Relaxed crystal structures

CsAg2Bi (I41/amd), relaxed in r2SCAN+rVV10:
{"group": "I4_1/amd", "origin": 1, "cell": {"a": 5.869, "c": 18.316}, "sites": [["Bi", "4a", 0, 0, 0], ["Cs", "4b", 0, 0, 0.5], ["Ag", "8c", 0, 0.25, 0.125]]}
